Relaxed structures from a DFT study of interstitial H in amorphous In-Sn-Zn oxide (In:Sn:Zn = 3:1:2)

They can include metastable forms and reference structures, such as a clean host or a free molecule. Learned potentials proposed many of the starting structures, and made any amorphous part.

A periodic cell (HIn30O85Sn10Zn20, charge +1), relaxed in HSE06:
146
Lattice="12.2943 0 0 0 12.2943 0 0 0 12.2943" pbc="T T T"
O 1.518 0.208 0.078
O 10.877 1.328 0.219
In 10.942 5.21 0.234
O 6.916 10.961 0.196
O 0.795 5.045 0.606
In 4.922 6.519 0.708
O 5.701 4.628 0.849
O 9.029 8.456 0.776
O 7.944 1.896 0.884
O 3.432 2.854 0.936
In 5.44 9.602 0.9
O 3.356 10.095 0.881
Zn 8.882 10.423 0.894
In 3.395 12.253 0.865
Zn 1.583 3.299 1.084
In 11.128 8.363 1.113
In 7.749 4.034 1.17
O 11.111 10.441 1.198
Zn 6.854 0.414 1.502
Zn 1.508 6.623 1.476
O 0.989 8.57 1.546
O 10.079 3.821 1.583
H 0.305 0.046 1.84
O 4.994 0.849 1.818
O 6.076 7.903 1.895
O 11.143 6.511 2.046
O 3.378 6.707 1.998
Zn 8.037 7.629 2.149
In 10.887 2.028 2.2
In 4.707 3.118 2.519
O 8.161 5.704 2.455
O 12.118 0.236 2.661
O 8.974 11.172 2.704
O 0.637 2.8 2.75
In 2.188 9.765 2.806
O 5.484 10.425 2.943
O 2.63 11.827 2.912
O 6.662 3.569 3.036
Zn 9.932 5.179 2.994
In 11.049 10.689 3.325
O 1.344 6.179 3.518
O 6.839 0.599 3.654
O 10.475 8.681 3.732
In 1.51 1.086 3.799
In 4.724 12.242 3.757
O 9.729 1.728 3.872
O 3.752 4.481 3.869
O 3.499 1.847 4.026
Zn 0.793 4.34 4.003
Sn 3.299 6.498 4.013
In 11.891 7.195 4.055
O 7.69 7.76 4.125
O 3.377 8.645 4.059
In 5.801 8.724 4.078
In 7.105 5.652 4.333
O 11.256 5.137 4.409
O 0.598 10.165 4.362
Sn 8.292 11.812 4.446
In 7.538 2.454 4.545
O 5.281 6.641 4.525
O 8.576 4.273 4.949
O 10.228 11.567 5.094
In 9.025 8.619 5.443
O 7.556 10.301 5.438
O 0.282 1.129 5.462
O 5.699 2.816 5.532
Sn 3.711 3.29 5.53
O 4.146 11.521 5.599
Sn 10.539 1.203 5.67
O 1.738 4.007 5.679
Zn 3.521 9.547 5.801
O 0.365 7.677 5.926
O 8.343 1.046 5.965
O 2.988 6.656 6.02
Sn 10.185 4.79 6.074
O 9.585 6.677 6.216
O 5.264 8.862 6.234
Sn 0.309 9.648 6.311
O 10.862 2.989 6.484
Zn 0.878 2.619 6.682
O 6.817 5.704 6.703
O 10.605 9.272 6.651
O 2.888 1.875 6.815
In 4.918 6.703 6.812
Zn 1.408 5.952 6.958
O 2.217 10.32 6.978
Zn 6.257 3.839 7.087
O 4.325 4.418 7.151
Sn 3.283 12.286 7.204
O 11.777 5.385 7.346
O 7.842 8.35 7.299
In 6.639 9.999 7.392
O 10.33 0.605 7.63
Zn 11.242 7.388 7.618
Zn 10.108 10.848 7.634
O 12.136 11.039 7.782
Sn 8.332 6.543 7.908
O 9.156 4.58 8.01
In 8.395 1.097 8.24
O 4.894 12.237 8.347
Zn 12.138 0.653 8.418
O 6.939 2.591 8.367
O 8.316 11.143 8.38
O 0.406 2.548 8.527
O 0.457 8.374 8.505
Zn 3.158 3.955 8.585
In 11.085 3.87 8.705
O 4.846 7.317 8.765
O 2.062 5.486 8.908
O 2.125 12.275 8.901
O 9.908 7.133 9.053
In 1.295 10.221 9.116
O 6 10.091 9.445
In 5.522 1.497 9.665
O 7.391 6.123 9.664
O 9.412 2.463 9.873
O 3.636 2.578 9.853
In 7.902 4.052 9.934
Zn 4.314 10.935 9.907
Zn 6.194 8.016 9.984
In 3.342 7.347 10.097
O 2.986 9.555 10.127
O 7.343 0.486 10.2
O 0.013 0.648 10.337
Zn 12.193 7.962 10.303
Sn 7.694 10.774 10.407
Sn 2.13 1.149 10.589
O 7.895 8.809 10.567
O 11.61 4.347 10.671
O 6.292 3.072 10.889
In 1.429 5.086 10.877
In 9.008 7.156 10.981
O 0.303 9.925 10.999
O 3.996 0.257 11.087
Zn 11.807 2.411 11.129
O 1.584 7.313 11.203
O 3.581 5.495 11.332
O 1.443 2.872 11.383
O 9.418 11.428 11.392
In 8.932 1.238 11.532
In 4.49 3.688 11.633
O 11.032 7.184 11.633
O 4.987 8.055 11.604
O 8.806 5.085 11.768
In 11.709 11.62 11.855
Zn 1.947 9.241 11.999

A periodic cell (HIn30O85Sn10Zn20, charge +1), relaxed in r2SCAN:
146
Lattice="12.2943 0 0 0 12.2943 0 0 0 12.2943" pbc="T T T"
O 1.701 0.188 -0.001
O 10.872 1.412 0.194
O 6.931 10.983 0.187
In 10.935 5.173 0.266
O 0.795 5.032 0.631
In 4.915 6.509 0.68
In 3.547 0.016 0.835
O 9.031 8.448 0.751
Zn 8.932 10.437 0.832
O 7.998 1.876 0.903
O 3.426 2.777 0.927
O 5.678 4.598 0.88
In 5.518 9.595 0.903
O 3.455 10.122 0.884
Zn 1.59 3.283 1.11
In 11.14 8.352 1.136
In 7.761 4.007 1.171
O 11.06 10.414 1.153
Zn 1.475 6.613 1.499
O 1.045 8.61 1.458
Zn 6.975 0.364 1.575
O 10.075 3.806 1.633
O 5.112 0.905 1.826
O 6.092 7.871 1.889
O 3.358 6.745 1.963
O 11.155 6.507 2.08
Zn 8.055 7.631 2.136
In 10.884 1.992 2.238
O 8.186 5.712 2.42
O 12.057 0.249 2.511
In 4.724 3.107 2.515
O 8.93 11.276 2.634
O 0.64 2.839 2.762
In 2.22 9.809 2.768
O 2.718 11.845 2.849
O 5.559 10.463 2.934
Zn 9.923 5.149 3.044
O 6.678 3.614 3.078
In 11.071 10.818 3.257
O 1.34 6.202 3.525
O 6.837 0.64 3.704
In 1.412 0.994 3.651
O 10.515 8.77 3.706
O 3.734 4.497 3.842
In 4.736 12.275 3.765
O 9.679 1.733 3.922
O 3.459 1.843 4.014
Zn 0.822 4.341 4.012
Sn 3.304 6.528 3.992
O 3.396 8.669 4.03
In 11.867 7.205 4.075
O 7.721 7.757 4.104
In 5.84 8.766 4.093
In 7.098 5.641 4.29
O 0.646 10.294 4.3
O 11.287 5.137 4.428
Sn 8.296 11.827 4.445
O 5.287 6.664 4.514
In 7.565 2.476 4.584
O 8.627 4.306 4.925
O 10.226 11.546 5.113
O 0.297 1.117 5.446
In 9.039 8.649 5.426
O 7.524 10.293 5.396
O 5.693 2.811 5.543
Sn 3.698 3.287 5.506
O 4.132 11.483 5.575
Sn 10.555 1.199 5.694
O 1.73 4.04 5.722
Zn 3.485 9.502 5.798
O 0.377 7.752 5.922
O 8.344 1.044 6.019
O 2.974 6.708 6.014
Sn 10.208 4.814 6.096
O 9.634 6.721 6.223
O 5.248 8.869 6.231
Sn 0.288 9.747 6.209
O 10.883 2.995 6.526
Zn 0.901 2.578 6.676
O 6.844 5.712 6.684
O 10.613 9.285 6.664
In 4.935 6.705 6.779
O 2.912 1.907 6.862
Zn 1.417 5.938 6.921
O 2.196 10.294 6.969
Zn 6.25 3.866 7.084
O 4.322 4.46 7.126
Sn 3.292 12.283 7.175
O 7.832 8.382 7.282
O 11.813 5.41 7.366
In 6.599 10.036 7.387
Zn 11.278 7.427 7.615
Zn 10.077 10.853 7.628
O 10.351 0.598 7.662
O 12.12 11.037 7.786
Sn 8.346 6.585 7.915
O 9.17 4.616 8.011
In 8.389 1.107 8.239
O 4.929 12.207 8.296
O 6.936 2.635 8.366
O 8.289 11.133 8.352
Zn 12.124 0.637 8.494
O 0.463 2.528 8.548
Zn 3.145 3.948 8.533
O 0.521 8.268 8.601
In 11.095 3.843 8.699
O 4.84 7.353 8.732
O 2.091 5.517 8.917
O 2.148 12.234 8.886
O 9.929 7.192 9.072
In 1.261 10.185 9.093
O 5.954 10.079 9.463
In 5.526 1.489 9.648
O 7.382 6.139 9.668
O 9.443 2.472 9.843
O 3.634 2.597 9.813
In 7.903 4.057 9.922
Zn 4.281 10.931 9.912
In 3.266 7.25 9.965
Zn 6.15 8.021 9.997
O 7.35 0.504 10.164
O 2.898 9.579 10.206
Zn 12.179 7.797 10.304
O 0.06 0.645 10.407
Sn 7.669 10.774 10.403
Sn 2.161 1.179 10.526
H 11.277 10.216 10.547
O 7.847 8.794 10.576
O 11.623 4.368 10.663
O 6.313 3.056 10.912
In 1.443 5.033 10.899
O 12.187 10.056 10.852
O 4.092 0.293 11.028
In 8.992 7.159 11.01
Zn 11.812 2.434 11.095
O 1.602 7.312 11.239
O 3.588 5.475 11.32
O 9.396 11.399 11.343
O 1.456 2.877 11.4
In 8.953 1.209 11.51
In 4.494 3.657 11.636
O 4.911 8.071 11.592
O 11.04 7.147 11.664
O 8.814 5.063 11.767
Zn 2.295 9.002 12.079
In 11.991 11.861 12.287

A periodic cell (HIn30O85Sn10Zn20, charge +1), relaxed in HSE06:
146
Lattice="12.2943 0 0 0 12.2943 0 0 0 12.2943" pbc="T T T"
O 1.705 0.221 0.033
In 12.01 11.88 0.024
O 10.87 1.409 0.191
In 10.943 5.185 0.237
O 6.904 10.98 0.187
O 0.793 5.036 0.612
In 4.912 6.517 0.696
O 5.725 4.641 0.842
O 9.038 8.453 0.766
Zn 8.93 10.439 0.838
In 3.54 12.263 0.845
O 7.974 1.897 0.861
O 3.456 2.855 0.939
In 5.519 9.598 0.926
O 3.461 10.107 0.901
Zn 1.603 3.292 1.106
In 11.138 8.359 1.134
In 7.77 4.024 1.169
O 11.084 10.415 1.156
Zn 1.466 6.603 1.524
O 1.055 8.608 1.463
Zn 6.938 0.406 1.553
O 10.097 3.814 1.605
O 5.07 0.89 1.837
O 6.09 7.877 1.891
O 3.361 6.708 1.983
O 11.193 6.521 2.068
Zn 8.049 7.622 2.136
In 10.896 2.004 2.231
O 8.195 5.703 2.444
O 12.048 0.253 2.509
In 4.715 3.106 2.541
O 8.944 11.252 2.653
O 0.647 2.836 2.756
In 2.211 9.793 2.786
O 2.702 11.825 2.865
O 6.671 3.595 3.05
Zn 9.958 5.17 3.003
O 5.535 10.443 2.963
In 11.068 10.816 3.261
O 1.344 6.199 3.548
In 1.402 0.99 3.642
O 6.837 0.621 3.689
O 10.528 8.759 3.715
In 4.724 12.264 3.771
O 9.687 1.758 3.904
O 3.74 4.49 3.868
O 3.449 1.839 4.014
Zn 0.812 4.337 4.023
Sn 3.309 6.514 4.005
O 3.379 8.653 4.042
In 11.88 7.211 4.085
O 7.716 7.76 4.112
In 5.835 8.747 4.098
In 7.111 5.65 4.304
O 0.632 10.283 4.31
O 11.271 5.153 4.426
Sn 8.294 11.821 4.44
O 5.294 6.656 4.513
In 7.554 2.467 4.56
O 8.585 4.295 4.959
O 10.222 11.571 5.095
O 0.275 1.132 5.417
In 9.046 8.638 5.422
O 7.557 10.295 5.413
O 5.686 2.81 5.518
Sn 3.692 3.272 5.512
O 4.133 11.504 5.593
Sn 10.541 1.212 5.675
O 1.732 4.027 5.725
Zn 3.502 9.525 5.797
O 0.382 7.767 5.922
O 8.341 1.043 5.991
O 2.993 6.682 6.016
Sn 10.192 4.809 6.083
O 9.619 6.708 6.219
O 5.26 8.869 6.231
Sn 0.288 9.749 6.216
O 10.864 3.001 6.502
O 10.615 9.296 6.642
Zn 0.889 2.563 6.668
O 6.832 5.715 6.7
O 2.898 1.887 6.846
In 4.938 6.703 6.786
Zn 1.426 5.911 6.922
O 2.192 10.311 6.963
Zn 6.252 3.85 7.066
O 4.323 4.432 7.122
Sn 3.287 12.284 7.19
O 11.802 5.411 7.345
O 7.846 8.363 7.277
In 6.632 10.007 7.386
O 10.333 0.605 7.642
Zn 11.274 7.43 7.609
Zn 10.075 10.862 7.61
O 12.123 11.041 7.779
Sn 8.347 6.571 7.911
O 9.18 4.614 8.009
In 8.383 1.101 8.229
O 4.905 12.23 8.319
O 6.943 2.618 8.354
O 8.288 11.132 8.359
Zn 12.093 0.637 8.514
O 0.415 2.526 8.533
Zn 3.172 3.943 8.551
O 0.493 8.302 8.599
In 11.1 3.869 8.685
O 4.833 7.342 8.737
O 2.095 5.5 8.927
O 2.154 12.237 8.9
O 9.918 7.184 9.06
In 1.261 10.195 9.09
O 5.962 10.085 9.444
In 5.53 1.493 9.649
O 7.399 6.124 9.659
O 3.64 2.585 9.832
O 9.427 2.469 9.854
In 7.911 4.052 9.921
Zn 4.279 10.932 9.903
In 3.276 7.234 9.976
Zn 6.138 8.029 10.01
O 7.343 0.497 10.158
O 2.892 9.578 10.197
Zn 12.195 7.816 10.314
O 0.088 0.639 10.421
Sn 7.658 10.775 10.404
Sn 2.178 1.17 10.546
O 11.635 4.366 10.649
O 7.842 8.797 10.586
H 11.299 10.24 10.567
O 6.303 3.07 10.874
In 1.457 5.021 10.901
O 12.207 10.085 10.861
In 8.995 7.163 10.987
O 4.076 0.281 11.05
Zn 11.824 2.429 11.082
O 1.611 7.306 11.222
O 3.59 5.47 11.311
O 1.468 2.871 11.395
O 9.363 11.4 11.352
In 8.953 1.205 11.502
In 4.522 3.679 11.643
O 4.905 8.066 11.609
O 11.029 7.165 11.659
O 8.825 5.082 11.765
Zn 2.3 8.998 12.075

A periodic cell (HIn30O85Sn10Zn20, charge +1), relaxed in r2SCAN:
146
Lattice="12.2943 0 0 0 12.2943 0 0 0 12.2943" pbc="T T T"
O 1.541 0.229 0.011
O 10.873 1.349 0.189
O 6.952 11.035 0.181
In 10.978 5.173 0.269
In 4.87 6.708 0.536
O 0.857 4.991 0.641
O 5.826 4.863 0.698
O 8.995 8.446 0.739
Zn 8.929 10.438 0.841
In 3.319 11.96 0.761
O 7.932 1.929 0.883
In 5.515 9.669 0.884
O 3.322 9.878 0.874
O 3.662 2.981 1.037
Zn 1.695 3.229 1.131
In 7.818 4.076 1.161
In 11.108 8.325 1.153
O 11.066 10.39 1.194
H 4.55 1.672 1.402
Zn 6.917 0.392 1.496
O 1.011 8.443 1.548
O 4.913 0.757 1.595
O 10.09 3.783 1.618
Zn 1.538 6.526 1.554
O 6.026 7.941 1.921
O 3.516 6.221 2.033
O 11.167 6.464 2.077
Zn 8.006 7.653 2.129
In 10.891 1.955 2.22
In 4.69 4.179 2.401
O 8.247 5.758 2.447
O 8.887 11.242 2.639
O 11.965 0.248 2.724
O 0.676 2.825 2.747
In 2.095 9.742 2.811
O 2.638 11.764 2.827
O 5.457 10.53 2.896
Zn 9.96 5.119 3.046
O 6.617 3.79 3.057
In 11.021 10.778 3.309
O 6.744 0.676 3.56
O 1.347 6.218 3.554
In 4.627 0.045 3.74
In 1.359 0.958 3.708
O 10.459 8.724 3.685
O 9.597 1.721 3.874
Zn 0.844 4.315 4.029
O 3.557 4.508 4.045
O 3.39 8.636 3.997
Sn 3.26 6.558 4.119
In 11.842 7.196 4.071
O 7.679 7.812 4.101
In 5.794 8.803 4.059
O 3.302 1.712 4.163
O 11.303 5.11 4.443
In 7.185 5.721 4.362
O 0.593 10.165 4.369
Sn 8.209 11.868 4.398
In 7.477 2.505 4.489
O 5.272 6.623 4.511
O 8.619 4.271 4.918
O 10.116 11.528 5.13
O 7.449 10.317 5.348
In 9.021 8.678 5.42
O 0.242 1.094 5.512
O 5.661 2.755 5.534
Sn 10.491 1.189 5.649
Sn 3.667 3.18 5.553
O 4.145 11.476 5.58
O 1.686 4.034 5.785
Zn 3.485 9.502 5.805
O 0.336 7.652 5.941
O 8.247 1.058 5.957
Sn 10.194 4.792 6.1
O 2.954 6.778 6.112
O 9.577 6.694 6.178
O 5.239 8.849 6.203
Sn 0.307 9.64 6.326
O 10.843 2.971 6.519
Zn 0.802 2.592 6.683
O 6.844 5.693 6.678
O 10.598 9.259 6.666
In 4.945 6.68 6.792
Zn 1.388 5.865 6.929
O 2.891 1.922 6.992
O 2.204 10.298 6.974
Zn 6.225 3.836 7.06
O 4.308 4.428 7.121
Sn 3.272 12.27 7.173
O 7.814 8.385 7.258
In 6.589 10.056 7.343
O 11.764 5.375 7.399
O 10.305 0.615 7.625
Zn 11.264 7.376 7.623
Zn 10.085 10.865 7.596
O 12.107 11.052 7.792
Sn 8.342 6.592 7.908
O 9.137 4.613 8.015
In 8.356 1.113 8.198
O 8.292 11.153 8.318
O 4.916 12.203 8.295
Zn 12.101 0.666 8.425
O 6.904 2.624 8.364
Zn 3.086 3.841 8.486
O 0.478 8.365 8.526
O 0.441 2.555 8.569
In 11.044 3.818 8.746
O 4.861 7.318 8.738
O 2.087 5.46 8.89
O 2.13 12.249 8.88
O 9.928 7.173 9.064
In 1.234 10.256 9.163
O 6.006 10.091 9.414
In 5.517 1.462 9.658
O 7.38 6.157 9.667
O 9.416 2.489 9.827
In 3.171 7.306 9.817
O 3.655 2.58 9.854
In 7.888 4.068 9.905
Zn 6.188 8.055 9.94
Zn 4.305 10.871 9.855
O 2.962 9.505 10.063
O 7.358 0.504 10.164
O 0.025 0.646 10.337
Zn 12.114 7.957 10.295
Sn 7.724 10.786 10.363
Sn 2.149 1.151 10.538
O 7.916 8.821 10.515
O 11.652 4.317 10.701
O 6.321 3.039 10.911
In 1.442 5.063 10.891
O 4.01 0.186 11.04
In 8.997 7.16 11.014
O 1.543 7.271 11.129
O 0.302 9.913 11.061
Zn 11.875 2.405 11.171
O 3.616 5.584 11.286
O 1.539 2.868 11.448
O 9.43 11.442 11.366
In 8.945 1.257 11.513
In 4.538 3.77 11.551
O 5.062 8.264 11.554
O 8.846 5.063 11.749
O 11.035 7.15 11.66
Zn 1.929 9.096 11.964
In 11.811 11.672 12.002

A periodic cell (HIn30O85Sn10Zn20, charge +1), relaxed in HSE06:
146
Lattice="12.2943 0 0 0 12.2943 0 0 0 12.2943" pbc="T T T"
O 1.54 0.248 0.036
O 10.869 1.346 0.183
In 10.983 5.185 0.247
O 6.919 11.033 0.188
O 0.858 4.992 0.626
In 4.868 6.7 0.551
O 5.832 4.867 0.705
O 7.909 1.949 0.844
O 9.002 8.45 0.753
Zn 8.923 10.44 0.843
In 3.304 11.953 0.777
In 5.508 9.665 0.902
O 3.329 9.886 0.88
O 3.678 2.995 1.046
Zn 1.704 3.233 1.122
In 7.83 4.089 1.161
In 11.104 8.33 1.159
O 11.078 10.391 1.19
H 4.52 1.672 1.423
Zn 6.886 0.423 1.478
O 4.881 0.759 1.612
O 10.108 3.789 1.593
Zn 1.527 6.522 1.57
O 1.016 8.449 1.557
O 6.024 7.942 1.922
O 3.522 6.218 2.046
O 11.198 6.473 2.066
Zn 8 7.644 2.127
In 10.902 1.962 2.211
In 4.709 4.181 2.406
O 8.254 5.751 2.464
O 11.96 0.253 2.718
O 0.681 2.821 2.741
O 8.894 11.226 2.653
In 2.096 9.73 2.824
O 2.627 11.748 2.84
O 5.434 10.506 2.925
O 6.63 3.78 3.042
Zn 9.988 5.133 3.013
In 11.019 10.783 3.304
O 6.743 0.657 3.556
O 1.354 6.214 3.568
In 1.35 0.952 3.705
O 10.478 8.719 3.69
In 4.617 0.029 3.753
O 9.61 1.752 3.859
Zn 0.832 4.311 4.032
O 3.581 4.499 4.047
O 3.374 8.617 4.011
Sn 3.268 6.542 4.125
In 11.858 7.201 4.08
O 7.676 7.811 4.108
In 5.787 8.777 4.06
O 3.29 1.691 4.175
O 11.29 5.128 4.443
In 7.195 5.724 4.372
O 0.585 10.173 4.368
Sn 8.208 11.859 4.395
In 7.473 2.497 4.474
O 5.278 6.615 4.51
O 8.586 4.267 4.954
O 10.118 11.556 5.104
In 9.027 8.665 5.414
O 7.482 10.319 5.368
O 0.22 1.109 5.489
O 5.657 2.755 5.51
Sn 3.665 3.166 5.548
Sn 10.479 1.204 5.63
O 4.145 11.495 5.604
O 1.692 4.018 5.776
Zn 3.499 9.523 5.808
O 8.248 1.056 5.929
O 0.344 7.682 5.937
Sn 10.184 4.792 6.092
O 2.97 6.743 6.11
O 9.571 6.686 6.18
O 5.248 8.847 6.201
Sn 0.3 9.659 6.316
O 10.825 2.978 6.496
O 10.598 9.277 6.64
Zn 0.792 2.584 6.675
O 6.836 5.7 6.691
In 4.947 6.679 6.797
Zn 1.4 5.841 6.936
O 2.885 1.911 6.983
Zn 6.229 3.826 7.041
O 2.192 10.312 6.961
O 4.31 4.4 7.112
Sn 3.268 12.276 7.191
O 7.83 8.368 7.254
In 6.621 10.024 7.343
O 11.76 5.377 7.381
O 10.288 0.62 7.604
Zn 11.265 7.385 7.618
Zn 10.082 10.87 7.587
O 12.108 11.051 7.787
Sn 8.345 6.581 7.906
O 9.151 4.615 8.018
In 8.353 1.107 8.189
O 6.918 2.612 8.346
O 8.291 11.154 8.329
O 4.892 12.231 8.321
Zn 12.068 0.662 8.441
Zn 3.115 3.832 8.497
O 0.454 8.38 8.534
O 0.393 2.549 8.552
In 11.048 3.843 8.737
O 4.857 7.304 8.742
O 2.099 5.442 8.906
O 2.134 12.243 8.893
O 9.917 7.174 9.053
In 1.236 10.251 9.152
O 6.011 10.098 9.396
In 5.527 1.481 9.643
O 7.399 6.147 9.66
O 9.405 2.492 9.84
In 3.185 7.297 9.834
O 3.662 2.566 9.872
In 7.899 4.07 9.906
Zn 4.3 10.876 9.853
Zn 6.175 8.062 9.954
O 2.963 9.493 10.04
O 7.347 0.504 10.16
O 0.046 0.636 10.348
Zn 12.133 7.975 10.314
Sn 7.709 10.791 10.365
O 7.905 8.83 10.533
Sn 2.16 1.135 10.555
O 11.659 4.321 10.691
O 6.307 3.07 10.869
In 1.453 5.056 10.893
In 9.002 7.172 10.994
O 3.983 0.17 11.065
O 1.558 7.266 11.125
O 0.328 9.94 11.062
Zn 11.881 2.4 11.155
O 3.621 5.572 11.296
O 1.545 2.859 11.435
O 9.394 11.445 11.373
In 8.944 1.253 11.508
In 4.545 3.77 11.563
O 5.055 8.25 11.576
O 11.025 7.167 11.661
O 8.849 5.085 11.753
Zn 1.943 9.099 11.959
In 11.836 11.683 12.025

A periodic cell (HIn30O85Sn10Zn20, charge -1), relaxed in r2SCAN:
146
Lattice="12.2943 0 0 0 12.2943 0 0 0 12.2943" pbc="T T T"
O 10.927 1.342 0.174
O 4.268 10.706 0.215
O 7.147 11.067 0.207
In 10.852 5.154 0.313
H 3.48 10.149 0.448
O 0.715 4.996 0.682
In 3.528 0.408 0.759
In 4.895 6.484 0.758
O 8.88 8.491 0.814
Zn 9.031 10.519 0.808
O 8.007 1.892 0.854
O 3.398 2.716 0.896
O 5.624 4.534 0.889
In 5.888 9.552 0.896
Zn 1.549 3.265 1.113
O 11.068 10.379 1.112
In 7.73 3.989 1.188
In 10.955 8.287 1.225
Zn 1.451 6.575 1.522
Zn 7.048 0.389 1.607
O 10.022 3.732 1.657
O 5.198 0.996 1.813
O 3.313 6.659 2.003
O 6.083 7.814 1.965
O 10.842 6.398 2.102
In 10.903 1.933 2.222
O 0.551 8.227 2.205
Zn 8.072 7.581 2.255
In 4.736 3.103 2.504
O 8.088 5.672 2.479
In 2.101 9.716 2.525
O 12.033 0.229 2.603
O 8.95 11.355 2.631
O 2.757 11.829 2.649
O 0.644 2.766 2.76
O 5.626 10.419 2.892
O 6.688 3.574 3.092
Zn 9.824 5.02 3.139
In 11.071 10.791 3.246
O 1.332 6.016 3.585
O 6.833 0.626 3.731
In 1.431 0.88 3.671
In 4.721 12.213 3.657
O 10.419 8.791 3.769
O 9.692 1.803 3.942
O 3.83 4.486 3.866
O 3.318 8.645 3.923
O 3.483 1.798 3.967
Sn 3.235 6.486 4.045
In 11.91 7.22 3.955
Zn 0.741 4.235 4.079
In 5.761 8.759 4.125
O 7.651 7.744 4.188
In 7.013 5.63 4.346
O 0.669 10.431 4.309
O 11.252 5.146 4.478
Sn 8.305 11.829 4.465
In 7.572 2.477 4.611
O 5.213 6.679 4.585
O 8.596 4.348 4.985
O 10.233 11.571 5.116
O 7.49 10.331 5.429
O 3.968 11.406 5.408
O 0.297 1.12 5.483
Sn 3.716 3.228 5.488
In 8.973 8.689 5.475
O 5.721 2.842 5.57
Sn 10.564 1.234 5.693
O 1.782 3.882 5.654
Zn 3.348 9.41 5.697
O 0.322 7.826 5.862
O 8.354 1.054 6.027
O 2.907 6.842 6.081
Sn 10.196 4.881 6.159
Sn 0.242 9.814 6.16
O 9.564 6.779 6.294
O 5.165 8.938 6.253
O 10.797 3.026 6.601
Zn 1.034 2.506 6.712
O 6.787 5.774 6.736
O 10.575 9.319 6.7
O 2.995 1.795 6.821
In 4.874 6.784 6.846
O 2.177 10.222 6.976
Zn 6.213 3.926 7.102
O 4.292 4.506 7.081
Sn 3.406 12.182 7.132
Zn 1.314 6.486 7.231
O 11.772 5.481 7.436
O 7.704 8.469 7.355
In 6.467 10.199 7.418
O 10.359 0.598 7.652
Zn 11.145 7.521 7.654
Zn 10.079 10.867 7.701
O 12.132 11.012 7.815
Sn 8.27 6.662 7.954
O 5.221 12.225 7.953
O 9.143 4.702 8.079
In 8.403 1.139 8.229
O 6.959 2.676 8.33
Zn 12.15 0.628 8.403
O 8.28 11.167 8.358
O 0.53 2.53 8.548
Zn 3.11 4.159 8.511
O 0.534 8.149 8.589
In 11.112 3.839 8.706
O 4.78 7.361 8.819
O 2.245 12.188 8.826
O 2.068 5.67 9.014
O 9.841 7.309 9.112
In 1.321 10.124 9.065
In 5.522 1.503 9.518
O 5.915 10.2 9.576
O 3.61 2.722 9.687
O 7.345 6.187 9.718
O 9.455 2.505 9.813
In 7.896 4.087 9.91
Zn 6.145 8.091 9.974
O 7.372 0.563 10.153
In 3.299 7.341 10.221
O 0.039 0.682 10.297
O 2.913 9.5 10.263
Sn 2.144 1.253 10.362
Zn 12.116 7.919 10.373
Zn 4.3 10.845 10.428
Sn 7.725 10.836 10.384
O 7.82 8.858 10.632
O 11.584 4.358 10.692
O 6.27 3.093 10.834
O 4.123 0.503 10.86
In 1.372 5.104 10.949
O 0.221 9.915 10.93
In 8.927 7.182 11.043
Zn 11.841 2.43 11.136
O 9.506 11.466 11.254
O 1.473 2.914 11.369
O 3.535 5.486 11.42
O 1.507 7.312 11.418
In 8.997 1.246 11.485
In 4.456 3.655 11.574
O 10.955 7.157 11.702
O 5.035 8.019 11.657
O 8.756 5.058 11.789
In 11.93 11.695 11.976
O 1.733 0.153 12.089
Zn 1.748 9.258 12.051
